Relaxed surfaces of Ti4MnSb2 (I4/mcm)

Miller indices refer to the conventional cell with roughly a = 10.4 Å, c = 4.9 Å. A slab's termination, or an adsorbate's site, needn't be the most stable one. Unless it was free, the lattice is the bulk crystal's, which may come from another functional.

A (110) slab (8 Mn, 16 Sb and 32 Ti atoms, net moment 7.8 μB), relaxed in r2SCAN:
56
Lattice="4.9844 0 0 0 14.6502 0 0 0 29.3502" pbc="T T F"
Sb 0 8.54 7.38
Sb 0 13.435 7.38
Ti 2.492 8.198 8.858
Ti 2.492 13.778 8.858
Ti 0 0.855 9.087
Ti 0 6.47 9.087
Sb 0 3.663 9.312
Sb 2.492 10.988 9.412
Ti 2.492 2.08 10.14
Ti 2.492 5.245 10.14
Ti 0 9.37 10.107
Ti 0 12.605 10.107
Mn 1.257 0.003 11.054
Mn 3.728 0.003 11.054
Mn 1.257 7.322 11.054
Mn 3.728 7.322 11.054
Ti 0 2.067 11.881
Ti 0 5.258 11.881
Ti 2.492 9.416 11.867
Ti 2.492 12.56 11.867
Sb 2.492 3.663 12.532
Sb 0 10.988 12.526
Ti 2.492 0.87 13.098
Ti 2.492 6.455 13.098
Ti 0 8.211 13.092
Ti 0 13.764 13.092
Sb 0 1.548 14.674
Sb 0 5.777 14.674
Sb 2.492 8.873 14.676
Sb 2.492 13.102 14.676
Ti 2.492 0.886 16.258
Ti 2.492 6.439 16.258
Ti 0 8.196 16.252
Ti 0 13.78 16.252
Sb 2.492 3.663 16.824
Sb 0 10.988 16.818
Ti 0 2.091 17.483
Ti 0 5.234 17.483
Ti 2.492 9.392 17.47
Ti 2.492 12.583 17.47
Mn 1.236 7.328 18.296
Mn 3.749 7.328 18.296
Mn 1.236 14.647 18.296
Mn 3.749 14.647 18.296
Ti 2.492 2.045 19.243
Ti 2.492 5.28 19.243
Ti 0 9.405 19.211
Ti 0 12.57 19.211
Sb 0 3.663 19.938
Sb 2.492 10.988 20.038
Ti 2.492 8.18 20.263
Ti 2.492 13.795 20.263
Ti 0 0.873 20.492
Ti 0 6.453 20.492
Sb 2.492 1.215 21.97
Sb 2.492 6.11 21.97

A (110) slab (4 Mn, 8 Sb and 16 Ti atoms, net moment 4.6 μB), relaxed in r2SCAN with the first 12 atoms held:
28
Lattice="4.9844 0 0 2.4922 7.3251 0 0 0 27.7745" pbc="T T F"
Mn 1.246 0 11.013
Mn 3.738 0 11.013
Ti 4.984 2.087 11.889
Ti 4.984 5.238 11.889
Sb 2.492 3.663 12.554
Ti 2.492 0.876 13.099
Ti 2.492 6.449 13.099
Sb 4.984 1.542 14.675
Sb 4.984 5.783 14.675
Ti 2.492 0.876 16.251
Ti 2.492 6.449 16.251
Sb 2.492 3.663 16.796
Sb 2.492 1.464 7.398
Sb 2.492 5.861 7.398
Ti 4.984 0.89 8.892
Ti 4.984 6.435 8.892
Sb 4.984 3.663 9.446
Ti 2.492 2.046 10.123
Ti 2.492 5.279 10.123
Ti 4.984 2.084 17.451
Ti 4.984 5.241 17.451
Mn 1.246 0 18.351
Mn 3.738 0 18.351
Ti 2.492 2.11 19.198
Ti 2.492 5.215 19.198
Sb 4.984 3.663 20.06
Ti 4.984 0.858 20.246
Ti 4.984 6.467 20.246
